Relaxed structures: I4/m Nb4N5(001) on Im-3m W(100)

2 cells of Nb4N5(001) on 9 of W(100), with [1-10] along [001]; the film is strained by −2.4% and −2.4% in the plane and +1.4% along its normal. The learned potential PET-MAD placed the film on the substrate, for up to three pairs of terminations. DFT then relaxed up to 6 Å on each side of the interface, with the rest of the substrate held and the rest of the film rigid, and the same atoms of each slab alone.

The interface (60 N, 48 Nb and 72 W atoms), relaxed in r2SCAN+rVV10:
180
Lattice="9.4765 0 0 0 9.4765 0 0 0 38.4" pbc="T T F"
W 1.586 1.579 7.183
W 4.745 1.579 7.183
W 7.904 1.579 7.183
W 1.586 4.738 7.183
W 4.745 4.738 7.183
W 7.904 4.738 7.183
W 1.586 7.897 7.183
W 4.745 7.897 7.183
W 7.904 7.897 7.183
W 0.002 0.001 8.578
W 3.161 0.001 8.578
W 6.32 0.001 8.578
W 0.002 3.159 8.578
W 3.161 3.159 8.578
W 6.32 3.159 8.578
W 0.002 6.318 8.578
W 3.161 6.318 8.578
W 6.32 6.318 8.578
W 1.58 1.579 10.228
W 4.739 1.579 10.228
W 7.898 1.579 10.228
W 1.58 4.738 10.228
W 4.739 4.738 10.228
W 7.898 4.738 10.228
W 1.58 7.897 10.228
W 4.739 7.897 10.228
W 7.898 7.897 10.228
W 0 0 11.772
W 3.159 0 11.772
W 6.318 0 11.772
W 0 3.159 11.772
W 3.159 3.159 11.772
W 6.318 3.159 11.772
W 0 6.318 11.772
W 3.159 6.318 11.772
W 6.318 6.318 11.772
W 4.744 1.59 13.346
W 7.891 1.57 13.346
W 1.579 1.58 13.368
W 1.569 4.745 13.355
W 7.886 4.737 13.38
W 4.733 4.751 13.382
W 1.59 7.891 13.354
W 4.748 7.899 13.38
W 7.902 7.885 13.382
W 3.192 0.024 14.923
W 9.443 3.135 14.923
W 3.132 3.195 14.924
W 6.291 3.178 14.924
W 3.174 6.341 14.93
W 9.461 6.295 14.93
W 0.026 9.441 14.924
W 6.344 9.457 14.924
W 6.317 6.318 14.963
W 7.861 1.529 16.429
W 4.775 1.631 16.428
W 1.579 1.58 16.545
W 1.523 4.762 16.462
W 1.635 7.874 16.461
W 7.856 4.67 16.62
W 4.671 4.765 16.632
W 7.963 7.871 16.632
W 4.778 7.965 16.62
W 3.48 0.327 18.114
W 9.155 2.834 18.114
W 2.833 3.433 18.114
W 0.032 5.98 18.144
W 6.317 6.318 18.064
W 3.124 6.658 18.145
W 0.327 9.202 18.115
W 6.688 0.095 18.199
W 5.947 3.065 18.199
Nb 7.367 4.529 20.011
Nb 4.536 5.238 20.003
Nb 8.098 7.401 20.002
Nb 5.267 8.108 20.012
N 4.226 0.431 20.189
N 8.411 2.731 20.188
N 5.527 3.317 20.224
N 2.719 4.21 20.17
N 9.288 5.606 20.233
N 6.317 6.319 20.213
N 3.345 7.033 20.232
N 0.44 8.427 20.171
N 7.108 9.321 20.224
Nb 0.787 3.807 20.278
Nb 2.371 8.836 20.28
Nb 9.182 0.923 20.413
Nb 3.454 2.237 20.412
N 1.58 1.578 20.553
N 7.335 4.481 22.294
N 4.468 5.278 22.293
N 8.167 7.36 22.293
N 5.3 8.157 22.294
N 6.318 1.581 22.421
N 0.57 3.502 22.42
Nb 5.496 3.454 22.395
N 1.579 6.319 22.443
N 2.589 9.136 22.421
Nb 7.139 9.184 22.395
N 9.156 0.579 22.468
Nb 4.476 0.658 22.479
Nb 8.16 2.504 22.478
N 3.479 2.582 22.468
Nb 2.475 4.474 22.479
Nb 9.165 5.514 22.478
Nb 3.47 7.124 22.476
Nb 0.683 8.163 22.478
Nb 9.186 0.728 24.528
N 1.579 1.581 24.549
Nb 3.448 2.434 24.529
Nb 0.728 3.445 24.511
Nb 7.178 4.474 24.506
Nb 4.469 5.453 24.504
N 6.317 6.319 24.542
Nb 8.165 7.185 24.504
Nb 5.457 8.164 24.504
Nb 2.432 9.193 24.512
N 4.451 0.576 24.599
N 8.185 2.586 24.6
N 5.327 3.446 24.581
N 2.583 4.447 24.602
N 9.198 5.329 24.605
N 3.438 7.309 24.605
N 0.576 8.19 24.6
N 7.308 9.191 24.583
N 9.181 0.583 26.706
Nb 4.458 0.716 26.725
N 6.319 1.579 26.712
Nb 8.176 2.445 26.728
N 3.456 2.578 26.708
Nb 5.456 3.439 26.719
N 0.582 3.455 26.706
N 7.312 4.449 26.706
Nb 2.442 4.458 26.727
N 4.443 5.321 26.706
Nb 9.196 5.455 26.725
N 1.581 6.317 26.712
Nb 3.437 7.184 26.728
N 8.194 7.316 26.708
Nb 0.718 8.178 26.719
N 5.32 8.193 26.706
N 2.574 9.187 26.706
Nb 7.18 9.196 26.727
N 1.581 1.579 28.836
N 6.32 6.317 28.836
N 4.489 0.63 28.9
Nb 9.224 0.692 28.873
Nb 3.41 2.468 28.875
N 8.15 2.529 28.901
Nb 0.69 3.412 28.871
N 5.366 3.414 28.899
N 2.53 4.486 28.902
Nb 7.209 4.484 28.874
Nb 4.486 5.43 28.873
N 9.228 5.369 28.9
Nb 8.148 7.207 28.875
N 3.411 7.268 28.901
N 0.628 8.152 28.899
Nb 5.428 8.15 28.871
Nb 2.471 9.223 28.874
N 7.269 9.224 28.902
Nb 4.363 0.694 30.887
Nb 8.272 2.46 30.888
Nb 5.435 3.534 30.884
Nb 2.463 4.357 30.891
Nb 9.101 5.432 30.887
Nb 3.534 7.198 30.888
Nb 0.697 8.272 30.884
Nb 7.201 9.095 30.891
N 9.132 0.573 31.075
N 3.506 2.579 31.076
N 0.576 3.503 31.076
N 7.32 4.394 31.075
N 4.394 5.311 31.075
N 8.245 7.317 31.076
N 5.314 8.242 31.076
N 2.581 9.132 31.075
N 6.32 1.579 31.291
N 1.581 6.317 31.291

The strained slab of I4/m Nb4N5(001) alone (60 N and 48 Nb atoms), relaxed in r2SCAN+rVV10:
108
Lattice="9.4765 0 0 0 9.4765 0 0 0 25.6" pbc="T T F"
N 1.576 1.59 7.095
N 6.314 6.328 7.095
N 4.403 0.568 7.352
N 8.225 2.612 7.352
N 5.293 3.5 7.353
N 2.598 4.418 7.352
N 9.142 5.306 7.352
N 3.487 7.35 7.352
N 0.555 8.239 7.352
N 7.336 9.156 7.351
Nb 9.088 0.738 7.529
Nb 3.54 2.442 7.529
Nb 0.724 3.553 7.529
Nb 7.166 4.364 7.529
Nb 4.351 5.476 7.529
Nb 8.278 7.181 7.529
Nb 5.463 8.292 7.529
Nb 2.428 9.102 7.529
N 9.205 0.614 9.543
N 3.422 2.566 9.544
N 0.599 3.437 9.544
N 7.291 4.481 9.543
N 4.467 5.352 9.543
N 8.161 7.304 9.543
N 5.337 8.175 9.544
N 2.552 9.22 9.543
Nb 4.482 0.718 9.566
N 6.314 1.59 9.574
Nb 8.145 2.462 9.565
Nb 5.442 3.422 9.568
Nb 2.448 4.496 9.566
Nb 9.221 5.457 9.566
N 1.576 6.328 9.574
Nb 3.407 7.2 9.565
Nb 0.704 8.16 9.567
Nb 7.186 9.234 9.566
N 4.435 0.593 11.747
Nb 9.203 0.727 11.68
N 1.576 1.59 11.703
Nb 3.425 2.453 11.679
N 8.196 2.588 11.748
Nb 0.714 3.441 11.679
N 5.317 3.468 11.746
N 2.574 4.449 11.748
Nb 7.178 4.479 11.679
N 9.173 5.331 11.747
Nb 4.465 5.465 11.68
N 6.314 6.329 11.703
Nb 8.163 7.191 11.678
N 3.457 7.326 11.748
N 0.579 8.207 11.746
Nb 5.452 8.179 11.679
Nb 2.44 9.217 11.679
N 7.312 9.187 11.748
N 9.178 0.593 13.859
Nb 4.455 0.726 13.879
N 6.316 1.589 13.866
Nb 8.173 2.455 13.882
N 3.453 2.588 13.862
Nb 5.453 3.449 13.873
N 0.579 3.465 13.86
Nb 2.439 4.468 13.88
N 7.309 4.459 13.86
N 4.44 5.331 13.859
Nb 9.193 5.465 13.879
N 1.578 6.327 13.866
Nb 3.434 7.193 13.882
N 8.191 7.326 13.862
Nb 0.715 8.188 13.873
N 5.317 8.203 13.86
N 2.571 9.197 13.86
Nb 7.177 9.206 13.88
Nb 9.221 0.702 16.027
N 1.578 1.588 15.989
Nb 3.406 2.478 16.029
Nb 0.687 3.422 16.025
Nb 7.206 4.494 16.028
Nb 4.483 5.44 16.027
N 6.316 6.327 15.989
Nb 8.145 7.217 16.029
Nb 5.425 8.16 16.025
Nb 2.468 9.232 16.028
N 4.487 0.64 16.054
N 8.147 2.539 16.055
N 5.363 3.424 16.052
N 2.527 4.495 16.056
N 9.225 5.378 16.054
N 3.408 7.277 16.055
N 0.625 8.162 16.052
N 7.266 9.234 16.056
Nb 4.36 0.704 18.04
Nb 8.269 2.47 18.041
Nb 5.432 3.544 18.038
Nb 2.459 4.367 18.044
Nb 9.098 5.442 18.04
Nb 3.531 7.208 18.041
Nb 0.694 8.282 18.038
Nb 7.198 9.105 18.044
N 9.129 0.583 18.229
N 3.503 2.588 18.23
N 0.573 3.513 18.23
N 7.317 4.404 18.228
N 4.391 5.321 18.229
N 8.242 7.327 18.23
N 5.311 8.252 18.23
N 2.578 9.142 18.228
N 6.316 1.589 18.444
N 1.578 6.327 18.444
